Relaxed structures: amorphous Ge23In15Te62

A learned potential made each cell by melting and quenching, and DFT then relaxed it at 0 K.

A cell of the glass, with its volume free (Ge24In16Te65), relaxed in r2SCAN+rVV10:
105
Lattice="15.2321 0 0 0 15.2321 0 0 0 15.2321" pbc="T T T"
In 4.847 0.061 0.026
In 7.943 3.725 0.067
Te 13.252 4.288 1.145
Te 10.022 2.041 1.167
Te 6.436 9.586 1.198
Ge 15.068 8.952 1.426
Te 13.873 11.975 1.386
Te 6.89 13.699 1.488
Ge 2.088 2.283 1.621
Te 4.661 2.202 2.008
In 3.714 11.557 2.05
Ge 1.425 15.192 1.953
Te 14.042 15.139 2.178
Te 0.778 6.547 2.352
Te 9.868 6.259 2.705
Te 7.467 4.748 2.842
Te 12.584 8.218 2.84
Ge 13.896 2.483 2.906
Ge 5.588 6.81 3.16
In 12.14 11.089 3.346
Te 9.304 10.836 3.428
Te 0.629 10.734 3.463
Te 1.048 3.289 3.836
Te 11.508 14.252 3.864
Ge 5.112 0.129 3.971
Te 2.404 14.298 4.153
Te 7.985 1.16 4.253
Te 12.14 3.104 4.734
In 9.231 8.153 4.68
Te 4.211 5.191 4.906
In 2.098 7.045 4.851
Te 5.86 12.418 4.905
Te 2.866 9.694 5.072
Ge 13.491 8.075 5.343
Te 6.513 8.383 5.325
Ge 9.353 14.478 5.309
Ge 8.36 12.233 5.489
Te 13.728 10.865 5.732
Ge 12.228 0.732 5.76
Ge 1.803 1.397 5.786
Te 4.675 1.688 6.119
Te 15.137 6.124 6.419
Te 8.024 4.55 6.462
Te 11.217 7.374 6.638
Te 14.566 0.146 6.781
Ge 7.341 1.914 6.778
In 5.808 6.316 7.261
Te 10.366 0.184 7.504
In 5.129 12.96 7.535
Te 1.516 3.801 7.62
Te 2.384 13.333 7.612
Te 8.857 10.953 7.723
Te 11.598 11.654 7.877
Ge 14.656 2.391 8.307
Te 12.29 3.573 8.376
Ge 2.852 10.101 8.482
Te 3.299 7.195 8.586
Ge 9.33 4.949 8.79
In 12.001 8.993 8.893
Te 5.601 10.504 8.914
Ge 4.134 0.808 9.201
Te 14.76 8.619 9.204
Te 6.619 14.741 9.155
Te 7.763 7.167 9.381
Te 5.316 3.383 9.63
Te 14.272 13.082 9.987
Te 7.999 3.146 10.396
In 1.851 13.462 10.373
Ge 12.196 2.188 10.634
Te 14.755 1.569 10.848
Ge 14.883 10.657 10.833
In 6.576 12.429 10.877
Te 10.559 0.232 11.08
Te 10.616 8.18 11.18
Te 2.269 10.736 11.244
In 3.66 7.117 11.357
Te 9.257 11.814 11.395
Ge 13.166 5.923 11.647
Te 3.218 0.226 11.721
Te 0.419 4.653 11.672
In 7.269 5.777 11.829
Te 11.322 3.96 12.332
Te 4.69 4.559 12.308
Ge 12.219 13.684 12.326
Te 5.749 8.75 12.374
Te 1.201 7.203 12.774
Ge 12.079 8.892 13.237
Te 13.902 10.761 13.251
Te 5.134 12.742 13.257
Te 13.834 0.275 13.612
Te 6.744 1.571 13.592
Ge 9.21 11.559 13.962
Te 8.744 6.1 14.123
Te 13.19 6.784 14.263
Te 1.408 3.083 14.472
In 12.237 2.391 14.568
Ge 4.719 8.518 14.758
Ge 6.903 11.745 14.929
Te 10.753 13.428 14.899
In 8.654 0.031 15.029
Te 10.237 9.408 15.011
Te 2.435 9.7 15.073
In 1.942 5.753 15.151
Te 4.77 5.892 15.213
Te 2.32 13.888 15.156

A cell of the glass, with its volume free (Ge23In14Te61), relaxed in r2SCAN+rVV10:
98
Lattice="14.8971 0 0 0 14.8971 0 0 0 14.8971" pbc="T T T"
Te 5.435 2.293 0.227
In 6.403 11.637 0.369
Ge 9.626 6.022 0.559
Te 12.096 5.243 0.784
Te 0.33 6.869 1.01
Te 12.033 13.604 1.013
In 14.79 13.748 1.047
Te 1.484 11.33 1.246
In 14.254 9.508 1.321
Te 1.728 1.003 1.545
In 6.575 7.475 1.681
Te 9.291 8.391 1.784
Te 4.889 9.74 1.961
Te 7.906 13.39 2.178
Te 9.453 2.214 2.281
In 6.701 1.152 2.431
Ge 8.755 4.751 2.512
Te 6.211 4.979 2.925
Te 3.964 13.62 3.177
Te 13.131 2.147 3.332
Ge 0.807 2.315 3.637
Te 1.957 4.621 3.578
In 12.435 4.873 3.665
Te 10.503 11.413 3.817
Te 13.816 9.093 4.049
In 1.771 12.027 3.986
Ge 10.156 8.328 4.4
Te 14.293 13.438 4.532
In 5.679 10.39 4.605
Te 9.865 5.357 4.787
Ge 12.832 11.312 4.947
Te 7.103 12.83 4.939
Te 5.929 1.881 5.024
Te 2.023 8.012 5.015
Ge 4.052 0.073 5.386
Te 4.424 6.656 5.507
Te 13.885 6.009 5.823
Te 7.822 8.908 5.786
Te 1.683 1.231 5.938
Ge 3.235 4.047 5.923
Te 3.082 10.468 6.019
Ge 9.118 11.365 6.132
Te 10.027 0.307 6.25
Ge 12.607 1.207 6.528
Ge 14.603 3.567 6.826
Te 4.531 13.246 7.343
Te 12.686 10.659 7.489
Te 10.409 7.333 7.94
Ge 8.1 1.18 8.047
Te 1.559 5.15 8.087
Te 5.289 7.215 8.197
Ge 12.696 5.994 8.301
Te 4.536 2.23 8.369
Te 8.591 3.889 8.353
Te 14.801 12.266 8.371
Te 12.442 3.199 8.518
Ge 10.88 13.346 8.485
Te 13.282 14.568 8.893
In 5.955 4.612 8.979
Te 7.818 11.746 9.003
Te 2.39 14.38 9.13
Ge 2.654 3.408 9.715
Te 5.34 10.897 10.022
Te 9.764 0.402 10.134
Ge 11.157 8.139 10.312
Te 13.788 8.311 10.273
Te 0.874 1.724 10.619
Te 7.302 7.709 10.638
Ge 10.157 3.377 10.78
Te 2.568 8.403 10.763
In 9.234 10.022 10.899
In 4.208 13.28 11.042
Te 6.073 0.615 11.059
Te 11.479 12.21 11.315
Ge 8.066 13.553 11.285
Te 4.18 4.488 11.566
Te 11.159 5.901 11.731
In 13.748 10.509 11.997
Te 0.161 4.983 12.224
Te 1.723 10.633 12.22
Ge 2.373 6.327 12.414
Ge 5.792 8.959 12.548
Te 8.016 3.641 12.579
Te 12.069 2.144 12.934
Ge 2.071 1.194 13.002
Ge 8.631 6.291 12.987
Te 0.342 13.862 13.035
In 12.378 14.249 13.204
Te 8.135 10.113 13.611
Ge 6.094 0.256 13.686
Ge 13.357 6.935 13.742
Te 5.923 6.586 13.99
Te 4.311 13.191 14.041
Te 8.603 14.341 14.144
In 9.668 2.144 14.329
Te 12.243 9.691 14.318
Te 0.805 3.064 14.465
Te 2.972 6.988 14.877

A cell of the glass, with its volume free (Ge23In16Te63), relaxed in r2SCAN+rVV10:
102
Lattice="15.0327 0 0 0 15.0327 0 0 0 15.0327" pbc="T T T"
Te 3.517 5.559 0.266
Te 10.556 9.172 0.515
Te 3.864 1.819 0.586
Te 8.779 3.125 0.82
Te 0.161 6.825 0.85
Te 13.242 10.131 0.819
Te 1.603 10.33 1.114
In 1.068 13.067 1.302
Ge 12.346 14.888 1.371
Te 0.229 2.406 1.84
Ge 8.522 5.51 1.928
In 10.967 6.664 1.893
Te 5.226 9.682 1.861
Ge 7.905 10.044 2.166
Te 7.467 12.699 2.402
Ge 1.484 5.047 2.513
In 4.621 6.982 2.486
Ge 14.74 8.786 2.688
Te 3.167 14.127 2.797
Te 13.697 13.047 2.955
Ge 8.908 1.997 3.183
Te 12.843 3.107 3.176
Te 6.431 1.163 3.515
Te 10.758 0.113 3.627
Ge 14.302 5.124 3.927
Te 6.631 5.584 3.865
Te 12.612 7.155 4.096
Te 2.462 7.282 4.298
In 9.379 12.795 4.521
Te 2.728 2.804 4.736
Te 10.712 10.223 4.749
Te 9.771 3.868 4.762
Te 8.056 9.266 4.77
In 5.703 13.343 4.754
Ge 1.82 13.626 4.933
Te 14.584 14.908 4.941
Te 1.048 11.103 5.056
Te 4.705 10.648 5.314
In 5.556 3.14 5.427
Ge 9.223 1.707 6.352
Te 14.83 5.401 6.578
Te 3.675 14.485 6.612
In 3.832 7.173 6.77
Te 7.81 13.324 6.779
Ge 1.709 3.581 6.975
Ge 6.941 10.583 7.094
In 14.335 11.671 7.184
Te 6.614 7.428 7.304
Te 10.146 6.164 7.351
Te 11.786 12.794 7.436
Te 11.67 1.782 7.527
In 11.022 8.82 7.466
In 3.289 11.715 7.649
Te 7.317 3.178 7.745
In 12.329 4.49 7.792
Te 13.797 8.904 7.997
Te 3.64 4.732 8.285
Te 2.472 8.942 8.523
Te 0.772 1.842 8.708
Te 9.23 10.357 9.031
Te 1.04 12.87 8.966
Te 5.603 1.14 9.347
Te 5.423 11.522 9.623
Te 1.443 6.098 9.997
Ge 11.829 12.954 10.019
Te 6.177 7.299 10.057
Ge 0.244 3.783 10.406
Ge 11.351 1.652 10.498
Ge 14.49 9.832 10.486
Te 9.536 14.115 10.461
Te 9.041 3.324 10.612
Te 12.74 4.322 10.618
Ge 4.035 9.421 10.663
Ge 8.297 8.721 10.863
Te 3.657 14.854 11.078
Te 13.617 14.421 11.162
Te 10.211 6.999 11.449
Te 12.062 10.696 11.422
Ge 6.953 2.03 11.463
Te 14.479 7.456 11.835
Te 1.834 11.121 11.894
Ge 5.714 13.216 11.954
Te 5.316 3.943 12.233
Te 7.83 10.417 12.779
In 3.326 1.922 12.937
Te 0.875 3.425 12.906
Te 3.853 7.482 13.071
Ge 13.647 12.556 13.161
In 9.929 14.809 13.167
Ge 9.429 5.09 13.385
Ge 11.94 8.065 13.403
Te 11.485 2.118 13.5
Te 7.181 0.49 13.593
In 1.282 8.804 13.707
Te 3.921 12.011 13.719
Te 0.756 14.425 13.944
In 5.451 9.6 14.06
In 14.114 1.635 14.395
Te 12.009 5.557 14.524
Te 7.622 6.703 14.814
Te 11.242 12.966 14.815
Ge 5.697 3.838 15.018

A cell of the glass, with its volume free (Ge23In14Te61), relaxed in r2SCAN+rVV10:
98
Lattice="14.9451 0 0 0 14.9451 0 0 0 14.9451" pbc="T T T"
Te 5.994 12.784 0.001
In 2.014 2.899 0.144
Ge 9.581 3.736 0.443
In 12.911 1.165 0.619
Ge 5.735 3.383 0.562
Te 12.523 13.162 0.56
Te 8.338 1.16 1.141
Te 14.189 5.934 1.136
Te 0.746 0.565 1.238
Ge 1.045 7.867 1.427
Te 14.491 9.992 1.406
Te 3.533 4.901 1.505
Ge 9.189 7.339 2.001
Te 5.28 1.171 2.143
Te 7.717 4.974 2.327
Ge 0.02 3.766 2.545
Te 12.365 3.022 2.659
Te 3.112 12.013 2.721
Ge 10.254 10.225 2.787
Te 10.256 12.991 3.07
Ge 0.768 11.156 3.447
Te 2.969 1.405 3.847
Ge 1.938 7.576 3.777
Te 7.786 9.68 3.819
Te 10.843 6.54 4.001
Te 4.567 7.335 3.961
Te 14.4 13.286 4.198
In 3.55 4.207 4.301
Te 6.634 13.703 4.337
Te 0.855 5.29 4.737
In 3.814 13.737 4.802
Ge 8.692 4.944 4.918
Te 12.173 9.811 4.927
Ge 12.014 12.407 4.887
Te 9.529 1.991 5.009
Te 1.088 9.425 5.39
Te 5.95 3.685 5.775
Ge 9.767 8.702 5.781
Te 13.493 1.368 5.974
In 7.299 11.476 5.999
In 7.104 1.016 6.053
Ge 4.972 8.096 6.497
Ge 10.352 3.804 6.86
Te 7.294 7.066 7.129
Te 2.351 13.079 7.075
Te 4.901 10.553 7.219
Ge 11.378 12.766 7.272
Te 2.988 6.691 7.514
Te 11.557 6.984 7.465
In 0.56 0.288 7.56
Te 2.657 2.228 7.826
Te 9.469 11.033 7.808
Ge 11.769 1.89 7.88
Te 14.321 4.455 8.027
Ge 6.053 4.923 8.249
Te 13.633 11.846 8.305
Te 6.699 14.652 8.466
Te 10.387 14.758 8.588
In 3.972 14.78 8.793
Te 8.503 3.666 8.912
Te 13.083 8.519 9.228
In 10.074 5.909 9.629
Ge 13.165 2.877 9.787
Te 14.355 14.053 9.849
Ge 13.976 6.162 9.975
Ge 2.861 7.582 9.96
In 2.136 3.262 10.381
Te 1.91 10.018 10.405
Te 6.86 11.324 10.996
Te 9.101 8.061 11.198
Te 1.29 5.939 11.306
Te 3.212 13.916 11.311
Te 4.711 3.357 11.385
Te 12.125 4.828 11.375
Te 4.975 7.343 11.404
Te 11.149 12.37 11.389
Te 0.001 1.865 11.599
Te 7.912 0.601 11.696
In 4.433 10.113 11.735
In 11.373 9.667 12.175
In 5.833 13.747 12.254
Te 13.631 8.283 13.027
Te 8.008 4.225 13.108
Te 14.18 13.091 13.141
Te 11.411 1.659 13.235
Ge 0.775 10.008 13.199
Ge 8.64 6.683 13.468
Te 4.268 1.816 13.658
In 7.306 10.578 13.722
Ge 9.274 0.259 13.843
Te 14.688 4.061 13.837
Ge 10.448 12.967 13.828
Te 2.492 7.924 14.204
Te 6.637 7.965 14.524
Te 3.998 10.504 14.548
Te 9.941 10.533 14.702
Te 10.831 6.6 14.846
Te 1.481 13.227 14.771

A cell of the glass, with its volume free (Ge23In16Te63), relaxed in r2SCAN+rVV10:
102
Lattice="15.052 0 0 0 15.052 0 0 0 15.052" pbc="T T T"
Te 4.914 1.787 0.021
Te 8.841 14.982 0.024
Te 1.325 4.312 0.359
Te 14.707 8.38 0.639
Te 7.526 8.418 0.857
Te 3.858 9.708 0.857
Te 14.638 13.304 1.191
Te 14.409 2.624 1.445
In 7.204 1.693 1.549
Te 9.073 3.972 1.648
Te 10.987 11.22 1.594
In 8.821 13.059 2.027
Ge 4.702 5.922 2.11
Te 6.072 12.548 2.329
Te 12.921 4.791 2.375
Ge 3.239 7.856 2.521
Te 11.726 0.8 2.729
Ge 0.842 7.233 2.687
Ge 14.432 10.946 2.959
Te 2.634 0.352 3.05
Te 3.5 3.745 3.072
Ge 13.663 14.283 3.405
Te 6.88 5.918 3.474
Te 10.526 7.359 3.619
Te 1.886 11.934 3.66
Ge 11.9 9.804 3.776
In 1.229 5.049 4.309
Te 6.922 1.524 4.352
Ge 0.547 0.334 4.596
Te 7.741 9.692 4.655
Te 14.867 8.585 4.751
Te 4.134 8.816 4.796
Ge 6.79 12.189 4.764
Te 9.168 13.463 4.892
In 12.008 2.226 5.113
Ge 5.463 3.896 5.067
Te 13.098 12.354 5.059
In 4.476 0.252 5.213
Ge 10.139 10.984 5.345
Te 14.841 2.731 5.439
Ge 1.863 10.094 5.445
Te 9.827 3.864 5.683
Ge 10.992 6.159 5.866
Ge 4.633 6.536 6.254
Te 4.851 12.763 6.388
Te 13.432 5.636 6.698
Te 1.104 14.159 6.84
Te 3.527 2.271 6.951
Te 2.109 5.808 6.972
Te 11.768 0.297 7.203
In 7.919 8.986 7.401
Te 7.561 0.472 7.757
Te 13.139 9.708 7.776
In 0.211 7.775 7.985
Te 9.799 6.963 8.087
Te 2.089 10.147 8.088
Te 9.719 11.112 8.055
Te 5.301 8.343 8.252
In 14.351 0.62 8.361
Ge 12.515 4.088 8.832
Te 7.259 4.355 8.757
Ge 9.812 1.351 9.07
In 4.871 2.849 9.362
Te 0.035 3.166 9.381
Ge 11.155 8.972 9.48
In 14.924 11.336 9.549
Te 6.336 11.79 9.643
Te 13.175 13.574 10.046
Ge 7.117 14.361 9.981
Te 2.308 13.231 10.201
In 5.83 6.39 10.349
Te 12.573 6.17 10.588
Te 3.464 4.948 10.651
Te 0.091 7.204 10.738
Te 9.007 3.66 10.828
Te 9.475 14.451 10.962
Te 5.173 0.663 11.241
Te 7.859 8.076 11.48
Te 3.089 8.865 11.743
Ge 7.655 10.697 11.692
In 4.024 11.541 11.789
Te 12.01 1.421 11.978
In 14.538 2.566 12.125
Te 14.179 10.552 12.307
Te 10.132 11.16 12.326
Ge 14.09 13.186 12.469
Ge 1.337 14.025 12.503
Te 7.019 4.536 12.759
Te 1.717 1.383 13.307
Ge 6.859 1.656 13.256
Te 14.528 5.158 13.444
Te 6.211 11.665 13.592
Te 10.908 7.021 13.848
Ge 5.405 8.489 13.97
In 1.558 9.808 14.008
Te 12.686 14.526 14.187
Te 2.54 12.589 14.278
Te 10.637 2.894 14.482
Te 4.6 5.827 14.567
In 9.762 9.591 14.662
In 8.419 5.965 14.81
Ge 12.23 4.965 14.9
